Relaxed surfaces of Mg2MoWN4 (Pmmn)

Miller indices refer to the conventional cell with roughly a = 2.9 Å, b = 10.6 Å, c = 5.0 Å. A slab's termination, or an adsorbate's site, needn't be the most stable one. Unless it was free, the lattice is the bulk crystal's, which may come from another functional.

A (010) slab (4 Mg, 2 Mo, 8 N and 2 W atoms), relaxed in r2SCAN:
16
Lattice="2.9101 0 0 0 5.0409 0 0 0 25.2534" pbc="T T F"
Mg 2.183 3.827 7.586
N 0.728 2.964 8.712
N 2.183 0.407 8.785
W 2.183 2.076 9.949
Mo 0.728 4.641 10.023
N 2.183 0.451 11.304
N 0.728 2.91 11.261
Mg 0.728 1.269 12.65
Mg 2.183 3.772 12.603
N 0.728 4.59 13.949
N 2.183 2.131 13.992
Mo 2.183 0.4 15.23
W 0.728 2.965 15.305
N 2.183 2.076 16.542
N 0.728 4.634 16.468
Mg 0.728 1.213 17.667

A (010) slab (4 Mg, 2 Mo, 8 N and 2 W atoms), relaxed in r2SCAN with the first 8 atoms held:
16
Lattice="2.9101 0 0 0 5.0409 0 0 0 23.9592" pbc="T T F"
N 2.183 2.115 9.957
N 0.728 4.607 9.962
Mg 0.728 1.258 11.287
Mg 2.183 3.783 11.317
N 2.183 0.434 12.642
N 0.728 2.926 12.647
W 2.183 2.09 13.938
Mo 0.728 4.629 13.938
N 2.183 2.195 7.524
N 0.728 4.685 7.535
Mo 2.183 0.431 8.614
W 0.728 2.958 8.596
N 2.183 0.433 15.246
N 0.728 2.927 15.241
Mg 0.728 1.259 16.595
Mg 2.183 3.785 16.557

A (001) slab (12 Mg, 6 Mo, 24 N and 6 W atoms), relaxed in r2SCAN:
48
Lattice="2.9101 0 0 0 10.544 0 0 0 30.6857" pbc="T T F"
Mo 0.728 7.908 7.522
N 2.183 6.618 8.243
N 2.183 9.198 8.243
Mg 0.728 0.048 9.048
Mg 0.728 5.224 9.048
N 2.183 1.327 9.891
N 2.183 3.945 9.891
W 2.183 7.908 9.922
W 0.728 2.636 10.663
N 0.728 6.634 10.74
N 0.728 9.182 10.74
Mg 2.183 0.007 11.557
Mg 2.183 5.265 11.557
N 0.728 1.357 12.363
N 0.728 3.915 12.363
Mo 0.728 7.908 12.44
Mo 2.183 2.636 13.207
N 2.183 6.613 13.274
N 2.183 9.203 13.274
Mg 0.728 0.02 14.079
Mg 0.728 5.252 14.079
N 2.183 1.346 14.921
N 2.183 3.926 14.921
W 2.183 7.908 14.935
W 0.728 2.636 15.75
N 0.728 6.618 15.765
N 0.728 9.198 15.765
Mg 2.183 5.292 16.607
Mg 2.183 10.524 16.607
N 0.728 1.341 17.412
N 0.728 3.931 17.412
Mo 0.728 7.908 17.479
Mo 2.183 2.636 18.246
N 2.183 6.629 18.323
N 2.183 9.187 18.323
Mg 0.728 5.279 19.129
Mg 0.728 10.537 19.129
N 2.183 1.362 19.946
N 2.183 3.91 19.946
W 2.183 7.908 20.023
W 0.728 2.636 20.764
N 0.728 6.599 20.795
N 0.728 9.217 20.795
Mg 2.183 5.32 21.638
Mg 2.183 10.496 21.638
N 0.728 1.346 22.442
N 0.728 3.926 22.442
Mo 2.183 2.636 23.163

A (101) slab (20 Mg, 10 Mo, 40 N and 10 W atoms), relaxed in r2SCAN:
80
Lattice="5.8206 0 0 0 10.544 0 0 0 28.1901" pbc="T T F"
Mo 2.184 7.908 7.516
W 5.094 7.908 7.56
N 0.71 6.614 8.217
N 3.655 6.619 8.247
N 0.71 9.202 8.217
N 3.655 9.197 8.247
Mg 2.182 0.022 9.055
Mg 5.093 0.061 9.063
Mg 2.182 5.25 9.055
Mg 5.093 5.211 9.063
N 0.744 1.321 9.89
N 3.622 1.323 9.896
N 3.622 3.949 9.896
N 0.744 3.951 9.89
Mo 0.723 7.908 9.944
W 3.644 7.908 9.957
W 2.179 2.636 10.644
Mo 5.096 2.636 10.66
N 2.193 6.636 10.777
N 5.084 6.628 10.764
N 2.193 9.18 10.777
N 5.084 9.188 10.764
Mg 0.727 0.005 11.564
Mg 3.639 0.031 11.573
Mg 3.639 5.241 11.573
Mg 0.727 5.267 11.564
N 2.17 1.364 12.378
N 5.105 1.354 12.392
N 2.17 3.908 12.378
N 5.105 3.918 12.392
Mo 5.087 7.908 12.448
W 2.19 7.908 12.458
W 0.719 2.636 13.213
Mo 3.646 2.636 13.224
N 0.74 6.619 13.287
N 3.626 6.613 13.273
N 0.74 9.197 13.287
N 3.626 9.203 13.273
Mg 2.184 0.016 14.096
Mg 2.184 5.256 14.096
Mg 5.092 5.288 14.094
Mg 5.092 10.528 14.094
N 0.716 1.347 14.903
N 3.65 1.341 14.917
N 0.716 3.925 14.903
N 3.65 3.931 14.917
W 0.737 7.908 14.977
Mo 3.63 7.908 14.966
Mo 2.189 2.636 15.743
W 5.086 2.636 15.732
N 2.171 6.626 15.798
N 5.106 6.636 15.812
N 2.171 9.19 15.798
N 5.106 9.18 15.812
Mg 0.729 5.277 16.626
Mg 3.637 5.303 16.617
Mg 0.729 10.539 16.626
Mg 3.637 10.513 16.617
N 2.193 1.356 17.426
N 5.083 1.364 17.413
N 2.193 3.916 17.426
N 5.083 3.908 17.413
Mo 2.18 7.908 17.53
W 5.097 7.908 17.546
Mo 0.732 2.636 18.246
W 3.632 2.636 18.233
N 0.712 6.593 18.3
N 3.655 6.595 18.294
N 0.712 9.223 18.3
N 3.655 9.221 18.294
Mg 2.183 5.333 19.127
Mg 5.094 5.294 19.135
Mg 2.183 10.483 19.127
Mg 5.094 10.522 19.135
N 3.621 1.347 19.943
N 3.621 3.925 19.943
N 0.746 1.342 19.974
N 0.746 3.93 19.974
W 2.182 2.636 20.63
Mo 5.093 2.636 20.674

A (021) slab (12 Mg, 6 Mo, 24 N and 6 W atoms), relaxed in r2SCAN:
48
Lattice="2.9101 0 0 0 14.5882 0 0 0 25.0483" pbc="T T F"
N 2.183 13.558 7.549
W 0.728 0.457 7.564
N 0.728 2.485 7.696
Mg 0.728 11.844 7.863
Mg 0.728 4.614 8.035
N 0.728 6.913 8.235
N 2.183 10.266 8.234
Mo 0.728 8.728 8.679
Mo 2.183 2.194 9.202
N 0.728 0.642 9.514
N 2.183 4.311 9.497
Mg 2.183 6.444 9.739
Mg 2.183 13.64 9.79
N 0.728 12.13 10.052
N 2.183 8.539 10.16
W 2.183 10.633 10.366
W 0.728 3.961 11.025
N 2.183 2.456 11.321
N 0.728 6.026 11.333
Mg 0.728 0.881 11.611
Mg 0.728 8.137 11.657
N 0.728 10.295 11.867
N 2.183 13.908 11.931
Mo 0.728 12.39 12.207
Mo 2.183 5.682 12.841
N 0.728 4.164 13.118
N 2.183 7.777 13.182
Mg 2.183 2.603 13.438
Mg 2.183 9.935 13.391
N 0.728 1.027 13.727
N 2.183 12.046 13.716
W 2.183 14.111 14.024
W 0.728 7.439 14.682
N 0.728 9.533 14.888
N 2.183 5.942 14.996
Mg 0.728 4.431 15.259
Mg 0.728 11.628 15.309
N 2.183 2.841 15.535
N 0.728 13.761 15.551
Mo 0.728 1.289 15.847
Mo 2.183 9.344 16.369
N 0.728 7.806 16.815
N 2.183 11.159 16.813
Mg 2.183 13.458 17.014
Mg 2.183 6.228 17.185
N 2.183 0.999 17.352
W 2.183 3.027 17.484
N 0.728 4.514 17.499
